Relaxed structures from a DFT study of interstitial As in GeSi3 (P-4m2)

They can include metastable forms and reference structures, such as a clean host or a free molecule. Learned potentials proposed many of the starting structures, and made any amorphous part.

A periodic cell (AsGe24Si72, atomic moments summing to 0.4 μB), relaxed in r2SCAN:
97
Lattice="7.7711 0 -10.9852 3.8855 11.6566 -5.4926 7.7711 3.8855 10.9852" pbc="T T T"
Si 9.747 9.694 -13.724
Si 9.71 7.763 -12.384
Si 9.742 11.664 -12.403
Si 13.575 12.152 -12.054
Ge 11.626 7.773 -10.954
Ge 11.586 11.715 -10.881
Si 7.801 1.979 -9.555
Si 7.773 5.842 -9.602
Si 11.673 5.814 -9.586
Si 7.777 9.732 -9.595
Si 11.668 9.731 -9.568
Si 15.562 13.653 -9.542
Si 9.736 5.909 -8.297
Si 9.717 9.758 -8.259
Si 5.846 1.956 -8.241
Si 9.725 2.224 -8.161
Si 13.602 9.718 -8.225
Si 9.784 7.811 -6.988
Si 5.831 3.896 -6.894
Si 5.842 7.759 -6.937
Si 13.613 7.776 -6.89
Si 5.831 11.657 -6.894
Si 9.705 11.669 -6.894
Si 13.598 11.667 -6.884
Si 9.72 4.107 -6.844
Ge 7.855 7.684 -5.63
Ge 3.904 0.004 -5.514
Ge 7.764 3.911 -5.479
Ge 11.674 3.925 -5.477
Ge 11.664 7.787 -5.508
Ge 7.764 11.648 -5.466
Ge 11.647 11.665 -5.495
Ge 15.548 11.659 -5.496
Si 3.84 9.621 -4.185
Si 7.848 9.567 -4.217
Si 3.885 1.944 -4.098
Si 3.884 5.824 -4.088
Si 7.768 5.845 -4.08
Si 11.664 5.865 -4.082
Si 11.642 9.726 -4.094
Si 15.541 9.722 -4.09
Si 11.662 13.606 -4.083
Si 15.572 13.608 -4.089
Si 7.743 2.008 -4.022
Si 5.879 8.9 -3.127
As 5.707 11.163 -3.1
Si 13.604 5.852 -2.754
Si 13.59 9.721 -2.755
Si 13.615 13.602 -2.755
Si 1.949 1.936 -2.749
Si 5.803 1.942 -2.726
Si 9.717 1.956 -2.727
Si 5.825 5.744 -2.735
Si 9.717 5.826 -2.749
Si 9.693 9.691 -2.746
Si 5.823 3.842 -1.39
Si 1.947 3.882 -1.406
Si 9.717 3.897 -1.387
Si 13.597 3.919 -1.411
Si 9.721 7.761 -1.4
Si 13.604 7.787 -1.407
Si 9.69 11.661 -1.42
Si 13.592 11.666 -1.411
Si 5.821 7.58 -1.281
Ge 3.887 3.879 -0.004
Ge 7.769 3.884 0.003
Ge 11.667 3.892 0.001
Ge 15.536 3.904 -0.006
Ge 7.799 7.753 0.022
Ge 11.663 7.767 -0.005
Ge 15.545 7.78 -0.013
Ge 11.641 11.657 -0.018
Ge 15.533 11.668 -0.01
Ge 7.818 11.695 0.07
Si 3.869 1.971 1.44
Si 7.788 5.819 1.424
Si 11.675 5.833 1.407
Si 7.748 9.71 1.396
Si 11.652 9.716 1.385
Si 11.658 13.604 1.397
Si 5.828 1.955 2.748
Si 5.838 5.83 2.75
Si 9.734 5.824 2.75
Si 9.697 9.692 2.707
Si 13.6 9.703 2.718
Si 13.605 13.603 2.733
Si 9.729 13.627 2.756
Si 9.673 11.638 4.026
Si 5.838 3.895 4.099
Si 9.723 3.887 4.087
Si 9.718 7.774 4.084
Ge 11.622 11.58 5.39
Ge 7.783 3.891 5.494
Ge 7.784 7.775 5.492
Ge 11.657 7.771 5.488
Si 7.779 5.838 6.897
Si 9.714 9.708 8.236

A periodic cell (AsGe24Si72, atomic moments summing to 0.4 μB), relaxed in r2SCAN:
97
Lattice="7.7711 0 -10.9852 3.8855 11.6566 -5.4926 7.7711 3.8855 10.9852" pbc="T T T"
Si 9.726 9.723 -13.734
Si 9.721 7.784 -12.386
Si 9.724 11.663 -12.381
Si 13.602 11.673 -12.387
Ge 7.798 7.83 -10.961
Ge 11.663 7.782 -10.986
Ge 11.665 11.667 -10.982
Ge 7.887 4.038 -10.746
Si 7.746 1.959 -9.572
Si 11.665 5.841 -9.585
Si 11.667 9.727 -9.578
Si 7.796 9.758 -9.554
Si 15.545 13.597 -9.584
Si 7.855 5.986 -9.426
Si 9.706 1.941 -8.265
Si 5.824 1.95 -8.221
Si 5.834 5.853 -8.21
Si 5.836 9.713 -8.241
Si 9.74 9.743 -8.216
Si 13.608 9.717 -8.239
Si 13.605 13.596 -8.238
Si 9.797 5.905 -8.146
Si 5.831 3.903 -6.883
Si 9.697 3.884 -6.927
Si 5.834 7.792 -6.87
Si 13.62 7.773 -6.902
Si 5.836 11.66 -6.91
Si 9.732 11.68 -6.873
Si 13.612 11.659 -6.889
Si 9.774 7.838 -6.821
Ge 11.637 3.836 -5.556
Ge 3.91 0.028 -5.48
Ge 3.889 3.905 -5.483
Ge 7.778 3.892 -5.493
Ge 3.889 7.795 -5.477
Ge 7.788 7.785 -5.481
Ge 15.554 11.642 -5.493
Ge 7.771 11.661 -5.499
Ge 11.681 11.662 -5.472
Ge 11.721 7.807 -5.44
Si 11.602 5.778 -4.177
Si 3.898 1.967 -4.074
Si 7.778 1.957 -4.084
Si 7.777 5.839 -4.086
Si 3.878 5.852 -4.075
Si 7.775 9.729 -4.083
Si 15.524 9.694 -4.077
Si 3.892 9.752 -4.089
Si 11.673 13.622 -4.091
Si 15.576 13.594 -4.115
Si 11.68 9.742 -4.023
Si 13.604 5.384 -3.091
Si 9.723 5.815 -2.751
Si 9.71 13.589 -2.777
Si 13.651 13.68 -2.802
Si 5.842 1.961 -2.735
Si 5.83 5.839 -2.749
Si 5.833 9.733 -2.747
Si 9.711 9.73 -2.734
Si 17.47 9.721 -2.743
Si 13.607 9.931 -2.679
As 14.53 7.36 -2.472
Si 13.599 3.799 -1.403
Si 1.879 3.884 -1.412
Si 5.82 3.908 -1.398
Si 9.712 3.884 -1.401
Si 5.828 7.788 -1.408
Si 9.708 7.774 -1.421
Si 9.72 11.674 -1.397
Si 13.622 11.841 -1.371
Si 13.552 8.494 -0.782
Ge 3.856 3.894 -0.02
Ge 7.766 3.898 -0.006
Ge 11.661 3.879 -0.015
Ge 7.772 7.781 -0.011
Ge 7.773 11.659 -0.005
Ge 11.665 11.655 0
Ge 11.528 7.78 0.114
Si 3.88 1.954 1.382
Si 7.782 5.846 1.398
Si 11.665 5.803 1.416
Si 7.776 9.724 1.403
Si 11.669 13.588 1.397
Si 11.627 9.758 1.464
Si 5.837 5.828 2.734
Si 9.724 5.856 2.739
Si 9.725 13.543 2.732
Si 9.699 9.748 2.772
Si 9.798 3.913 4.024
Si 5.831 3.868 4.05
Si 9.735 7.794 4.074
Si 9.72 11.654 4.107
Ge 7.847 3.747 5.332
Ge 7.794 7.735 5.467
Si 7.853 5.645 6.7
Si 9.694 5.808 8.207
Ge 7.777 3.917 10.962

A periodic cell (AsGe12Si36, atomic moments summing to 0.4 μB), relaxed in r2SCAN:
49
Lattice="-3.8855 -7.7711 -5.4926 3.8855 -7.7711 5.4926 -7.7711 3.8855 5.4926" pbc="T T T"
Si -5.601 -5.79 -2.682
Si -1.947 -11.62 -1.408
Si -5.785 -7.748 -1.379
Si -1.943 -7.746 -1.396
Si -1.924 -3.873 -1.37
Si -5.773 -3.839 -1.377
Ge -3.853 -11.635 0.038
Ge -0.017 -11.631 0.002
Ge -7.723 -7.8 0.049
Ge -3.868 -7.755 0.036
Ge -0.018 -7.74 0.012
Ge -11.626 -3.862 0.015
Ge 0.021 -3.851 0.03
Ge -3.852 -3.844 0.049
Ge -7.7 -3.806 0.058
Si 0.128 -13.568 1.393
Si -3.895 -9.699 1.415
Si -0.075 -9.686 1.42
Si -7.784 -5.807 1.372
Si -3.884 -5.798 1.421
Si -0.018 -5.803 1.418
Si -3.834 -1.895 1.427
Si 0.016 -1.91 1.419
Si -7.747 -1.843 1.399
Si -5.88 -9.784 2.669
Si -5.867 -5.809 2.699
Si -5.819 -1.828 2.687
Si -1.981 -9.674 2.784
Si 1.79 -9.691 2.841
Si -9.697 -5.796 2.751
Si -1.947 -5.794 2.78
Si 1.925 -5.796 2.758
Si -9.644 -1.913 2.767
Si -1.905 -1.914 2.781
Si -5.985 -7.82 3.925
Si -5.971 -3.804 3.935
Si -1.961 -7.721 4.138
Si 1.952 -7.721 4.107
Si -1.946 -3.865 4.135
Si -5.753 -11.571 4.184
Si -5.774 -0.019 4.174
Ge -4.08 -7.858 5.305
Ge -4.07 -3.785 5.32
Ge 0.029 -7.713 5.549
Si -4.624 -5.849 6.488
As -2.381 -5.708 6.532
Si -3.936 -1.999 6.886
Si 0.287 -5.788 6.996
Si -1.434 -5.787 8.597

A periodic cell (AsGe12Si36, charge +1), relaxed in HSE06:
49
Lattice="-3.8855 -7.7711 -5.4926 3.8855 -7.7711 5.4926 -7.7711 3.8855 5.4926" pbc="T T T"
Si -1.951 -9.742 -2.75
Si -5.883 -5.829 -2.741
Si -1.969 -5.838 -2.745
Si -5.82 -7.792 -1.435
Si -1.932 -7.79 -1.425
Si -5.876 -3.891 -1.401
Si -2.018 -11.634 -1.336
Si -2.014 -3.953 -1.339
Ge -3.884 -7.789 -0.032
Ge -0.021 -7.807 0.034
Ge -7.807 -3.918 0.012
Ge -3.957 -3.924 0.026
Ge -0.033 -3.905 0.013
Ge -0.064 -11.665 0.052
Si -7.815 -5.918 1.348
Si 0.057 -1.91 1.316
Si -0.038 -13.617 1.423
Si -3.946 -9.674 1.417
Si -0.064 -9.735 1.441
Si -3.928 -5.868 1.377
Si 0.001 -5.849 1.38
Si -3.916 -1.96 1.369
Si -7.831 -1.932 1.353
Si -1.893 -1.846 2.577
Si -5.876 -5.91 2.685
Si -1.954 -5.883 2.664
Si -5.881 -1.934 2.677
Si -2.012 -9.698 2.772
Si 1.797 -9.772 2.886
Si -5.769 -9.584 2.905
Si 1.836 -5.814 2.856
Si -1.732 -3.826 3.78
Si -6.04 -3.917 3.909
Si -5.831 -11.65 4.083
Si 1.913 -7.784 4.131
Si -1.966 -7.745 4.102
Si -5.852 -7.669 4.21
Si -5.824 -0.155 4.183
Ge -3.866 -3.769 4.704
Ge -7.763 -11.625 5.462
Ge -0.036 -7.774 5.507
Ge -3.892 -7.702 5.527
Ge -3.856 -0.152 5.489
Ge -0.091 -3.878 5.555
Si -0.073 -5.861 6.919
As -3.058 -3.986 6.866
Si -3.912 -1.831 7.205
Si -3.96 -6.084 7.272
Si -1.897 -5.972 8.425

A periodic cell (AsGe12Si36, net moment 1 μB), relaxed in HSE06:
49
Lattice="-3.8855 -7.7711 -5.4926 3.8855 -7.7711 5.4926 -7.7711 3.8855 5.4926" pbc="T T T"
Si -5.821 -5.808 -2.756
Si -1.989 -5.878 -2.66
Si -1.909 -11.637 -1.416
Si -1.949 -7.811 -1.356
Si -5.799 -7.668 -1.382
Si -5.828 -3.892 -1.445
Si -1.918 -3.88 -1.411
Ge -3.85 -11.628 -0.03
Ge -7.745 -7.778 0.012
Ge -3.871 -7.77 0.037
Ge -7.748 -3.907 0.01
Ge -3.89 -3.852 -0.041
Si -3.889 -5.775 1.339
Si 0.116 -5.737 1.281
Si 0.016 -13.585 1.4
Si -3.897 -9.715 1.388
Si 0.062 -9.701 1.376
Si -7.719 -5.843 1.408
Si 0.046 -1.904 1.374
Si -7.827 -2.072 1.54
Si -3.822 -2.023 1.5
Si -1.868 -5.298 2.384
Si -1.925 -9.827 2.631
Si -9.677 -5.819 2.736
Si -5.81 -9.733 2.75
Si -5.77 -5.821 2.767
Si -5.809 -1.95 2.775
Si -1.867 -1.759 2.755
Si -1.894 -3.632 4.048
Si -5.757 0.039 4.039
Si -5.8 -11.669 4.08
Si -5.783 -7.797 4.076
Si 1.964 -7.791 4.056
Si -5.796 -3.882 4.105
As -1.795 -6.274 4.429
Si -1.967 -8.529 4.494
Ge -7.691 0.082 5.406
Ge -7.747 -11.628 5.473
Ge -7.728 -7.761 5.478
Ge -7.751 -3.868 5.494
Ge -3.837 -3.88 5.473
Ge 0.131 -7.899 5.598
Ge -3.988 -7.95 5.657
Si -3.821 -5.861 6.841
Si 0.032 -5.827 6.835
Si -3.871 -1.957 6.9
Si -5.77 -5.842 8.211
Si -1.888 -5.815 8.19
Si -5.817 -1.93 8.249

A periodic cell (AsGe12Si36, charge -1), relaxed in HSE06:
49
Lattice="-3.8855 -7.7711 -5.4926 3.8855 -7.7711 5.4926 -7.7711 3.8855 5.4926" pbc="T T T"
As -2.328 -8.143 -2.99
Si -5.78 -5.817 -2.782
Si -5.684 -7.811 -1.532
Si -2.004 -3.725 -1.489
Si -5.853 -3.89 -1.408
Si -1.925 -11.739 -1.303
Si -1.939 -7.173 -1
Ge -3.906 -11.635 0.022
Ge -7.82 -3.909 0.013
Ge -3.897 -3.865 -0.019
Ge -3.941 -7.696 0.128
Si -0.029 -2.118 1.234
Si -7.723 -5.958 1.272
Si 0.047 -13.645 1.37
Si -3.873 -9.695 1.423
Si -0.005 -9.695 1.369
Si 0.03 -5.749 1.416
Si -7.776 -1.932 1.388
Si -3.85 -1.937 1.377
Si -3.951 -5.747 1.47
Si -9.7 -6.511 2.363
Si -5.833 -9.711 2.728
Si -1.924 -9.712 2.748
Si -1.937 -5.811 2.728
Si -1.867 -2.005 2.682
Si -5.811 -1.923 2.698
Si -9.699 -1.717 2.727
Si -5.895 -5.798 2.775
Si -5.838 -11.659 4.044
Si 1.951 -7.741 4.03
Si -5.797 -0.007 4.039
Si -5.817 -7.766 4.068
Si -1.919 -7.755 4.061
Si -1.944 -3.892 4.076
Si -5.864 -3.843 4.07
Ge -7.831 -0.084 5.311
Ge -3.753 -0.068 5.33
Ge -7.729 -7.774 5.509
Ge -3.861 -7.777 5.465
Ge 0.027 -7.76 5.466
Ge -3.902 -3.878 5.467
Ge -7.709 -3.809 5.577
Si -3.877 -5.826 6.849
Si -3.877 -1.925 6.85
Si 0.022 -5.83 6.88
Si -1.932 -5.832 8.201
Si -5.829 -5.724 8.179
Si -5.798 -1.91 8.253
Ge -3.886 -3.94 10.936

A periodic cell (AsGe12Si36, charge -3), relaxed in HSE06:
49
Lattice="-3.8855 -7.7711 -5.4926 3.8855 -7.7711 5.4926 -7.7711 3.8855 5.4926" pbc="T T T"
Si -5.786 -5.915 -2.81
Si -1.981 -9.83 -2.6
Si -2.037 -5.719 -2.573
Si -5.715 -3.967 -1.554
Si -5.857 -7.778 -1.398
Si -1.974 -7.784 -1.417
Si -1.997 -11.755 -1.303
Si -2.045 -3.805 -1.276
Ge 0.002 -11.694 0.029
Ge -3.902 -7.818 0.025
Ge -7.816 -7.614 -0.008
Ge -11.562 -3.941 -0.039
Ge -3.983 -3.878 0.123
Ge -0.059 -3.87 0.087
As -8.486 -3.835 1.174
Si 0.034 -9.697 1.333
Si 0.05 -13.66 1.369
Si -3.913 -9.743 1.445
Si -3.924 -5.886 1.437
Si -0.036 -5.848 1.427
Si -3.933 -1.896 1.443
Si 0.011 -1.945 1.466
Si -7.739 -5.959 1.671
Si -7.761 -1.692 1.825
Si -5.974 -9.699 2.612
Si -1.882 -9.744 2.686
Si 1.923 -9.738 2.761
Si -1.976 -5.854 2.785
Si 1.921 -5.825 2.76
Si -1.964 -1.969 2.778
Si -5.769 -5.893 2.901
Si -5.745 -1.853 2.943
Si -6.011 -11.722 3.716
Si -5.849 -7.895 4.096
Si -1.977 -7.844 4.065
Si 1.962 -7.787 4.07
Si -5.805 -3.886 4.112
Si -1.967 -3.915 4.115
Si -5.892 0.1 4.173
Ge -3.939 -10.868 4.478
Ge -3.921 -7.959 5.473
Ge -0.008 -7.793 5.451
Ge -7.776 -3.873 5.472
Ge -0.045 -3.951 5.577
Ge -3.898 -3.903 5.568
Si -3.984 -5.964 6.82
Si -3.993 -1.832 6.777
Si -0.038 -5.92 6.916
Si -2.054 -5.949 8.128

A periodic cell (AsGe12Si36, charge -2, net moment 1 μB), relaxed in HSE06:
49
Lattice="-3.8855 -7.7711 -5.4926 3.8855 -7.7711 5.4926 -7.7711 3.8855 5.4926" pbc="T T T"
Si -5.785 -5.92 -2.807
Si -1.986 -9.824 -2.599
Si -2.028 -5.731 -2.577
Si -5.726 -3.967 -1.549
Si -5.843 -7.785 -1.394
Si -1.966 -7.785 -1.4
Si -2.01 -11.75 -1.297
Si -2.052 -3.809 -1.279
Ge -0.005 -11.689 0.024
Ge -3.896 -7.817 0.032
Ge -7.809 -7.623 -0.019
Ge -11.566 -3.934 -0.033
Ge -3.992 -3.88 0.116
Ge -0.064 -3.873 0.076
As -8.529 -3.871 1.144
Si 0.03 -9.696 1.339
Si 0.054 -13.651 1.373
Si -3.911 -9.747 1.447
Si -3.916 -5.878 1.437
Si -0.035 -5.845 1.429
Si -3.923 -1.905 1.442
Si 0.015 -1.947 1.458
Si -7.737 -5.962 1.673
Si -7.759 -1.763 1.789
Si -5.97 -9.695 2.618
Si -1.885 -9.741 2.689
Si 1.918 -9.727 2.761
Si -1.974 -5.86 2.788
Si 1.917 -5.829 2.763
Si -1.957 -1.968 2.775
Si -5.764 -5.892 2.894
Si -5.749 -1.867 2.924
Si -6.006 -11.716 3.733
Si -5.845 -7.89 4.109
Si -1.969 -7.842 4.076
Si 1.966 -7.786 4.081
Si -5.809 -3.885 4.113
Si -1.974 -3.913 4.118
Si -5.892 0.09 4.166
Ge -3.935 -10.848 4.47
Ge -3.913 -7.941 5.487
Ge -0.003 -7.791 5.459
Ge -7.771 -3.87 5.476
Ge -3.908 -3.886 5.555
Ge -0.058 -3.945 5.576
Si -3.98 -5.927 6.82
Si -3.99 -1.832 6.79
Si -0.032 -5.91 6.918
Si -2.047 -5.943 8.128

A periodic cell (AsGe12Si36, charge +1), relaxed in DD-RSH-CAM:
49
Lattice="-3.8855 -7.7711 -5.4926 3.8855 -7.7711 5.4926 -7.7711 3.8855 5.4926" pbc="T T T"
Si -1.949 -9.743 -2.749
Si -5.884 -5.829 -2.74
Si -1.968 -5.838 -2.746
Si -5.818 -7.792 -1.441
Si -1.929 -7.789 -1.432
Si -5.877 -3.89 -1.406
Si -2.021 -11.634 -1.34
Si -2.015 -3.953 -1.345
Ge -3.881 -7.788 -0.033
Ge -0.022 -7.808 0.036
Ge -7.807 -3.919 0.012
Ge -3.959 -3.924 0.027
Ge -0.034 -3.904 0.013
Ge -0.067 -11.667 0.053
Si -7.816 -5.921 1.349
Si 0.06 -1.909 1.32
Si -0.039 -13.618 1.429
Si -3.946 -9.671 1.422
Si -0.066 -9.737 1.446
Si -3.928 -5.869 1.383
Si 0.001 -5.848 1.385
Si -3.917 -1.961 1.375
Si -7.832 -1.931 1.355
Si -1.893 -1.844 2.574
Si -5.878 -5.91 2.683
Si -1.954 -5.88 2.664
Si -5.883 -1.936 2.677
Si -2.014 -9.697 2.773
Si 1.796 -9.772 2.886
Si -5.769 -9.581 2.905
Si 1.834 -5.814 2.857
Si -1.729 -3.823 3.776
Si -6.042 -3.919 3.905
Si -5.83 -11.649 4.075
Si 1.914 -7.785 4.126
Si -1.964 -7.743 4.095
Si -5.855 -7.665 4.207
Si -5.824 -0.159 4.18
Ge -3.867 -3.763 4.705
Ge -7.761 -11.624 5.461
Ge -0.036 -7.775 5.506
Ge -3.89 -7.7 5.524
Ge -3.853 -0.157 5.487
Ge -0.094 -3.879 5.56
Si -0.073 -5.863 6.925
As -3.049 -3.987 6.875
Si -3.914 -1.834 7.209
Si -3.96 -6.085 7.276
Si -1.896 -5.974 8.428

A periodic cell (AsGe12Si36, net moment 1 μB), relaxed in DD-RSH-CAM:
49
Lattice="-3.8855 -7.7711 -5.4926 3.8855 -7.7711 5.4926 -7.7711 3.8855 5.4926" pbc="T T T"
Si -5.821 -5.807 -2.756
Si -1.991 -5.878 -2.659
Si -5.828 -3.89 -1.45
Si -1.906 -11.636 -1.422
Si -1.95 -7.813 -1.362
Si -5.799 -7.666 -1.386
Si -1.919 -3.88 -1.415
Ge -3.848 -11.629 -0.03
Ge -7.745 -7.78 0.013
Ge -3.871 -7.773 0.038
Ge -7.748 -3.906 0.01
Ge -3.891 -3.851 -0.039
Si -3.89 -5.777 1.345
Si 0.12 -5.739 1.284
Si 0.015 -13.584 1.405
Si -3.901 -9.716 1.393
Si 0.066 -9.7 1.38
Si -7.718 -5.843 1.412
Si 0.046 -1.905 1.378
Si -7.828 -2.071 1.546
Si -3.825 -2.02 1.505
Si -1.866 -5.299 2.382
Si -1.924 -9.829 2.624
Si -9.676 -5.82 2.734
Si -5.813 -9.734 2.753
Si -5.771 -5.82 2.768
Si -5.811 -1.948 2.776
Si -1.867 -1.758 2.755
Si 1.964 -7.791 4.048
Si -1.894 -3.633 4.045
Si -5.756 0.04 4.034
Si -5.801 -11.67 4.076
Si -5.781 -7.795 4.068
Si -5.795 -3.88 4.099
As -1.795 -6.274 4.435
Si -1.967 -8.538 4.491
Ge -7.691 0.083 5.406
Ge -7.75 -11.627 5.474
Ge -7.726 -7.76 5.478
Ge -7.751 -3.868 5.493
Ge -3.836 -3.882 5.473
Ge 0.132 -7.895 5.596
Ge -3.988 -7.947 5.657
Si -3.82 -5.86 6.847
Si 0.032 -5.826 6.84
Si -3.872 -1.959 6.905
Si -5.768 -5.843 8.212
Si -1.887 -5.814 8.191
Si -5.816 -1.929 8.251

A periodic cell (AsGe12Si36, charge -1), relaxed in DD-RSH-CAM:
49
Lattice="-3.8855 -7.7711 -5.4926 3.8855 -7.7711 5.4926 -7.7711 3.8855 5.4926" pbc="T T T"
As -2.329 -8.142 -2.993
Si -5.78 -5.815 -2.782
Si -5.685 -7.81 -1.541
Si -2.006 -3.723 -1.494
Si -5.855 -3.89 -1.411
Si -1.926 -11.738 -1.299
Si -1.939 -7.166 -0.998
Ge -3.911 -11.635 0.025
Ge -7.823 -3.908 0.014
Ge -3.897 -3.867 -0.018
Ge -3.945 -7.698 0.128
Si -0.031 -2.119 1.236
Si -7.723 -5.957 1.276
Si 0.046 -13.647 1.373
Si -3.873 -9.696 1.43
Si -0.007 -9.696 1.374
Si 0.03 -5.748 1.423
Si -7.775 -1.931 1.392
Si -3.848 -1.937 1.381
Si -3.953 -5.748 1.475
Si -9.701 -6.518 2.362
Si -5.834 -9.711 2.726
Si -1.924 -9.712 2.75
Si -1.938 -5.812 2.727
Si -1.867 -2.007 2.682
Si -5.809 -1.921 2.697
Si -9.699 -1.715 2.724
Si -5.896 -5.799 2.777
Si -5.838 -11.658 4.037
Si 1.952 -7.74 4.024
Si -5.795 -0.005 4.032
Si -5.814 -7.768 4.062
Si -1.917 -7.754 4.055
Si -1.946 -3.893 4.07
Si -5.862 -3.842 4.062
Ge -7.829 -0.089 5.309
Ge -3.752 -0.069 5.33
Ge -7.723 -7.774 5.51
Ge -3.859 -7.777 5.465
Ge 0.028 -7.759 5.466
Ge -3.903 -3.878 5.468
Ge -7.704 -3.809 5.579
Si -3.876 -5.826 6.854
Si 0.022 -5.831 6.886
Si -3.88 -1.925 6.855
Si -1.932 -5.832 8.201
Si -5.828 -5.722 8.177
Si -5.798 -1.906 8.256
Ge -3.885 -3.941 10.936

A periodic cell (AsGe12Si36, charge -3), relaxed in DD-RSH-CAM:
49
Lattice="-3.8855 -7.7711 -5.4926 3.8855 -7.7711 5.4926 -7.7711 3.8855 5.4926" pbc="T T T"
Si -5.786 -5.915 -2.81
Si -1.979 -9.831 -2.598
Si -2.039 -5.719 -2.571
Si -5.71 -3.969 -1.556
Si -5.855 -7.779 -1.404
Si -1.974 -7.785 -1.423
Si -1.999 -11.757 -1.306
Si -2.048 -3.804 -1.279
Ge 0.001 -11.693 0.03
Ge -3.901 -7.82 0.026
Ge -7.815 -7.609 -0.013
Ge -11.56 -3.944 -0.035
Ge -3.983 -3.879 0.128
Ge -0.063 -3.87 0.089
As -8.495 -3.834 1.175
Si 0.037 -9.695 1.337
Si 0.05 -13.66 1.373
Si -3.923 -5.887 1.441
Si -0.037 -5.85 1.432
Si -3.933 -1.893 1.446
Si -3.911 -9.744 1.452
Si 0.012 -1.946 1.474
Si -7.737 -5.956 1.674
Si -7.76 -1.694 1.829
Si -5.975 -9.699 2.611
Si -1.879 -9.745 2.688
Si 1.925 -9.737 2.762
Si -1.976 -5.853 2.787
Si 1.92 -5.825 2.76
Si -1.964 -1.97 2.779
Si -5.767 -5.892 2.902
Si -5.743 -1.851 2.946
Si -6.016 -11.723 3.711
Si -5.852 -7.895 4.09
Si -1.975 -7.844 4.058
Si 1.968 -7.786 4.065
Si -5.803 -3.884 4.106
Si -1.968 -3.915 4.111
Si -5.896 0.102 4.17
Ge -3.937 -10.865 4.474
Ge -0.005 -7.791 5.447
Ge -3.92 -7.963 5.468
Ge -7.775 -3.872 5.47
Ge -0.048 -3.951 5.58
Ge -3.898 -3.903 5.57
Si -3.986 -5.967 6.82
Si -3.995 -1.83 6.778
Si -0.038 -5.921 6.921
Si -2.055 -5.951 8.126

A periodic cell (AsGe12Si36, charge -2, net moment 1 μB), relaxed in DD-RSH-CAM:
49
Lattice="-3.8855 -7.7711 -5.4926 3.8855 -7.7711 5.4926 -7.7711 3.8855 5.4926" pbc="T T T"
Si -5.786 -5.92 -2.806
Si -1.985 -9.825 -2.598
Si -2.029 -5.732 -2.575
Si -5.722 -3.969 -1.55
Si -5.841 -7.786 -1.4
Si -1.965 -7.787 -1.406
Si -2.012 -11.752 -1.3
Si -2.055 -3.808 -1.283
Ge -0.006 -11.688 0.025
Ge -3.894 -7.82 0.032
Ge -7.808 -7.618 -0.024
Ge -11.564 -3.936 -0.028
Ge -3.992 -3.881 0.121
Ge -0.067 -3.874 0.078
As -8.539 -3.872 1.146
Si 0.031 -9.694 1.342
Si 0.055 -13.65 1.378
Si -3.915 -5.88 1.441
Si -0.035 -5.845 1.435
Si -3.923 -1.901 1.445
Si -3.91 -9.747 1.454
Si 0.015 -1.948 1.465
Si -7.735 -5.961 1.676
Si -7.758 -1.765 1.792
Si -5.972 -9.695 2.617
Si -1.883 -9.742 2.691
Si 1.919 -9.726 2.761
Si -1.973 -5.859 2.789
Si 1.918 -5.83 2.763
Si -1.958 -1.969 2.775
Si -5.763 -5.891 2.895
Si -5.747 -1.865 2.925
Si -6.01 -11.717 3.729
Si -5.847 -7.889 4.103
Si -1.968 -7.842 4.069
Si 1.972 -7.786 4.076
Si -5.808 -3.884 4.107
Si -1.975 -3.913 4.113
Si -5.896 0.092 4.162
Ge -3.933 -10.843 4.468
Ge -3.913 -7.945 5.483
Ge 0.001 -7.789 5.456
Ge -7.77 -3.868 5.475
Ge -3.908 -3.885 5.557
Ge -0.06 -3.945 5.578
Si -3.981 -5.93 6.82
Si -3.992 -1.828 6.791
Si -0.032 -5.911 6.923
Si -2.048 -5.944 8.126

A periodic cell (AsGe12Si36, charge +1), relaxed in HSE06:
49
Lattice="-3.8855 -7.7711 -5.4926 3.8855 -7.7711 5.4926 -7.7711 3.8855 5.4926" pbc="T T T"
Si -1.98 -9.756 -2.754
Si -1.974 -5.867 -2.766
Si -5.755 -5.785 -2.639
Si -1.935 -11.722 -1.455
Si -5.81 -7.784 -1.425
Si -1.969 -7.814 -1.432
Si -1.941 -3.921 -1.443
Si -5.881 -3.845 -1.365
Ge -7.744 -7.731 -0.051
Ge -3.9 -3.848 -0.071
Ge -3.899 -7.788 -0.014
Ge -0.047 -7.82 -0.003
Ge -7.829 -3.892 0.03
Ge -0.018 -3.922 -0.02
Ge -0.117 -0.009 0.054
Si -3.926 -9.767 1.319
Si -0.015 -9.78 1.342
Si -3.966 -5.793 1.287
Si -0.039 -13.577 1.381
Si -0.004 -5.864 1.362
Si -7.8 -5.842 1.405
Si -7.781 -1.958 1.407
Si -0.035 -1.992 1.386
Si -3.902 -2.191 1.627
Si -1.984 -9.841 2.622
Si -2.042 -5.821 2.6
Si -5.82 -9.727 2.724
Si -5.841 -5.834 2.719
Si -5.907 -2.001 2.843
Si -1.89 -2.016 2.83
Si -2.101 -7.856 3.786
Si 2.127 -7.85 3.784
Si -5.777 -7.785 4.049
Si -5.87 -3.953 4.131
Si -1.943 -3.993 4.084
Si -5.831 -0.012 4.102
Si -5.931 -11.6 4.166
As 0.02 -6.988 4.267
Ge -7.751 -7.801 5.421
Ge -3.816 -7.809 5.471
Ge 0.007 -3.972 5.459
Ge -3.882 -3.893 5.471
Ge -0.071 -7.758 6.447
Si -3.839 -5.852 6.828
Si -3.804 -1.903 6.784
Si -0.039 -5.584 7.253
Si -5.802 -5.956 8.107
Si -5.728 -1.925 8.078
Si -2.06 -5.771 8.379
